Relaxed surfaces of PtNiS2 (Pmna)

Miller indices refer to the conventional cell with roughly a = 6.0 Å, b = 4.8 Å, c = 4.8 Å. A slab's termination, or an adsorbate's site, needn't be the most stable one. Unless it was free, the lattice is the bulk crystal's, which may come from another functional.

A (010) slab (6 Ni, 6 Pt and 12 S atoms), relaxed in r2SCAN:
24
Lattice="4.7937 0 0 0 5.9635 0 0 0 28.6057" pbc="T T F"
S 3.862 1.68 8.176
S 3.276 4.754 8.2
Ni 2.19 0.54 8.676
Pt 4.75 -0.001 9.537
Pt 2.525 3.035 9.506
S 1.333 1.404 10.809
S 1.111 4.361 10.796
Ni 0.008 2.823 11.88
Ni 2.402 5.801 11.919
S 3.64 1.298 13.004
S 3.589 4.284 13.007
Pt 2.422 2.781 14.308
Pt 0.025 5.763 14.301
S 1.193 1.302 15.603
S 1.243 4.28 15.606
Ni 0.005 2.819 16.69
Ni 2.405 5.805 16.73
S 3.508 1.379 17.813
S 3.73 4.386 17.8
Pt 0.129 0.053 19.104
Pt 2.353 2.981 19.072
Ni 4.587 3.522 19.933
S 0.879 1.772 20.409
S 1.465 4.662 20.434

A (010) slab (12 Ni, 12 Pt and 24 S atoms), relaxed in r2SCAN with the first 16 atoms held:
48
Lattice="5.9635 0 0 0 9.5874 0 0 0 27.5069" pbc="T T F"
Ni 2.982 0 11.905
Ni 0 2.397 11.905
Ni 2.982 4.794 11.905
Ni 0 7.191 11.905
S 1.491 1.198 13.004
S 4.473 1.198 13.004
S 1.491 5.992 13.004
S 4.473 5.992 13.004
Pt 0 0 14.303
Pt 2.982 2.397 14.303
Pt 0 4.794 14.303
Pt 2.982 7.191 14.303
S 1.491 3.595 15.602
S 4.473 3.595 15.602
S 1.491 8.389 15.602
S 4.473 8.389 15.602
S 4.092 0.844 8.095
S 1.11 1.554 8.095
S 1.871 5.637 8.095
S 4.853 6.348 8.095
Ni 5.303 2.525 8.794
Ni 3.643 4.666 8.794
Ni 0.661 7.319 8.794
Ni 2.321 9.46 8.794
Pt 5.803 0.051 9.458
Pt 2.821 2.347 9.458
Pt 0.161 4.844 9.458
Pt 3.143 7.141 9.458
S 4.472 3.596 10.734
S 1.491 8.389 10.734
S 1.491 3.596 10.876
S 4.473 8.389 10.876
Ni 2.982 0.021 16.693
Ni 0 2.402 16.712
Ni 2.982 4.815 16.693
Ni 0 7.196 16.712
S 1.486 1.186 17.806
S 4.477 1.186 17.806
S 1.486 5.979 17.806
S 4.478 5.98 17.806
Pt 0 4.689 19.045
Pt 0 9.483 19.045
Pt 2.982 2.41 19.139
Pt 2.982 7.203 19.139
S 1.314 3.381 20.369
S 4.648 3.383 20.37
S 1.315 8.177 20.37
S 4.65 8.175 20.369

A (111) slab (8 Ni, 8 Pt and 16 S atoms), relaxed in r2SCAN:
32
Lattice="6.7804 0 0 3.3913 6.8598 0 0 0 24.6582" pbc="T T F"
S 3.49 5.567 7.222
S 6.658 5.477 7.37
Pt 3.526 3.474 8.025
Ni 6.522 3.521 8.1
Pt 8.467 6.748 8.087
Ni 5.076 6.797 8.102
S 6.804 1.354 8.558
S 3.34 1.267 8.739
S 6.832 4.026 10.108
S 3.329 3.93 10.206
Ni 8.477 5.339 10.693
Pt 6.746 1.864 10.843
Pt 5.072 5.313 10.803
Ni 3.427 1.835 10.872
S 6.855 6.607 11.529
S 3.292 6.552 11.611
S 3.484 2.3 13.047
S 6.702 2.244 13.13
Pt 3.42 0.127 13.815
Ni 6.738 0.156 13.786
Pt 8.485 3.538 13.855
Ni 5.079 3.513 13.965
S 3.447 4.921 14.452
S 6.724 4.825 14.55
S 6.825 0.724 15.919
S 3.361 0.637 16.1
Ni 1.7 2.054 16.556
Pt 5.09 2.103 16.572
Ni 7.034 5.33 16.558
Pt 3.25 5.377 16.633
S 6.898 3.374 17.288
S 3.286 3.284 17.436

A (211) slab (20 Ni, 20 Pt and 40 S atoms), relaxed in r2SCAN:
80
Lattice="6.7804 0 0 0.0044 18.0596 0 0 0 25.4149" pbc="T T F"
S 3.58 2.129 7.29
S 0.078 15.303 8.107
Pt 2.045 0.862 8.222
S 6.608 1.555 8.234
S 0.091 6.158 8.24
S 3.343 15.128 8.23
Ni 4.631 0.678 8.321
Pt 6.666 3.915 8.326
Ni 3.629 4.015 8.312
S 3.34 6.096 8.338
S 6.155 10.782 8.328
S 3.994 10.883 8.254
Pt 6.536 13.075 8.403
Ni 3.761 13.062 8.482
Ni 1.704 16.159 9.336
Pt 5.09 16.248 9.298
Pt 5.111 7.118 9.404
Ni 1.718 7.062 9.453
Ni 0.057 1.385 10.438
S 3.49 3.604 10.393
S 0.073 8.231 10.413
S 0.089 17.219 10.402
Pt 3.35 1.31 10.49
S 6.751 3.559 10.516
S 3.363 8.126 10.515
Pt 3.481 10.455 10.514
Ni 6.569 10.459 10.505
S 3.392 12.738 10.521
S 3.315 17.078 10.526
S 6.607 12.627 10.59
Ni 5.126 4.632 11.518
Pt 1.736 4.655 11.499
Pt 1.596 13.69 11.586
Ni 4.996 13.722 11.592
S 0.156 1.139 12.638
S 3.509 5.675 12.625
S 3.422 1.04 12.745
S 6.755 5.572 12.712
Ni 3.39 7.877 12.707
Pt 6.78 7.877 12.707
S 0.026 10.182 12.703
S 3.358 14.714 12.67
Ni 3.392 16.907 12.707
Pt 6.783 16.907 12.707
S 3.272 10.079 12.79
S 6.625 14.615 12.776
Ni 1.784 2.032 13.823
Pt 5.184 2.064 13.829
Ni 1.655 11.122 13.897
Pt 5.044 11.099 13.916
S 0.173 3.127 14.825
S 3.388 3.016 14.894
Ni 0.211 5.295 14.91
Pt 3.299 5.299 14.901
S 3.417 7.628 14.9
S 0.029 12.195 14.898
Pt 3.431 14.443 14.925
S 3.47 16.735 14.889
S 6.707 7.523 15.002
S 3.29 12.15 15.022
Ni 6.723 14.369 14.977
S 6.695 16.594 15.013
Pt 1.669 8.636 16.011
Ni 5.063 8.692 15.962
Pt 1.695 17.566 16.116
Ni 5.081 17.655 16.079
Ni 3.02 2.692 16.933
Pt 0.244 2.679 17.011
S 0.625 4.972 17.087
S 3.44 9.658 17.077
Ni 3.152 11.739 17.103
Pt 0.115 11.839 17.089
Ni 2.15 15.076 17.094
S 3.437 0.626 17.185
S 2.786 4.871 17.161
S 6.689 9.596 17.174
S 0.172 14.199 17.181
Pt 4.735 14.892 17.193
S 6.702 0.451 17.308
S 3.201 13.625 18.125

A (110) slab (6 Ni, 6 Pt and 12 S atoms), relaxed in r2SCAN:
24
Lattice="4.7937 0 0 0 7.6523 0 0 0 23.7183" pbc="T T F"
S 3.46 1.215 7.174
S 1.293 4.853 7.344
Pt 2.558 6.797 7.481
Ni 2.177 2.948 7.693
Ni 4.714 5.517 8.943
Pt 0.084 1.676 8.984
S 3.66 3.604 9.034
S 1.17 7.294 9.147
S 3.611 5.948 10.85
Ni 2.324 0.075 10.989
S 1.229 1.989 11.003
Pt 2.512 3.918 10.995
S 3.626 0.615 12.716
Ni 4.721 2.529 12.729
Pt 0.115 6.338 12.723
S 1.214 4.308 12.868
S 3.567 2.962 14.571
Pt 2.481 0.928 14.734
S 1.264 6.652 14.684
Ni 2.317 4.74 14.776
Ni 4.574 7.308 16.025
Pt 0.162 3.459 16.237
S 3.69 5.403 16.375
S 1.063 1.389 16.544
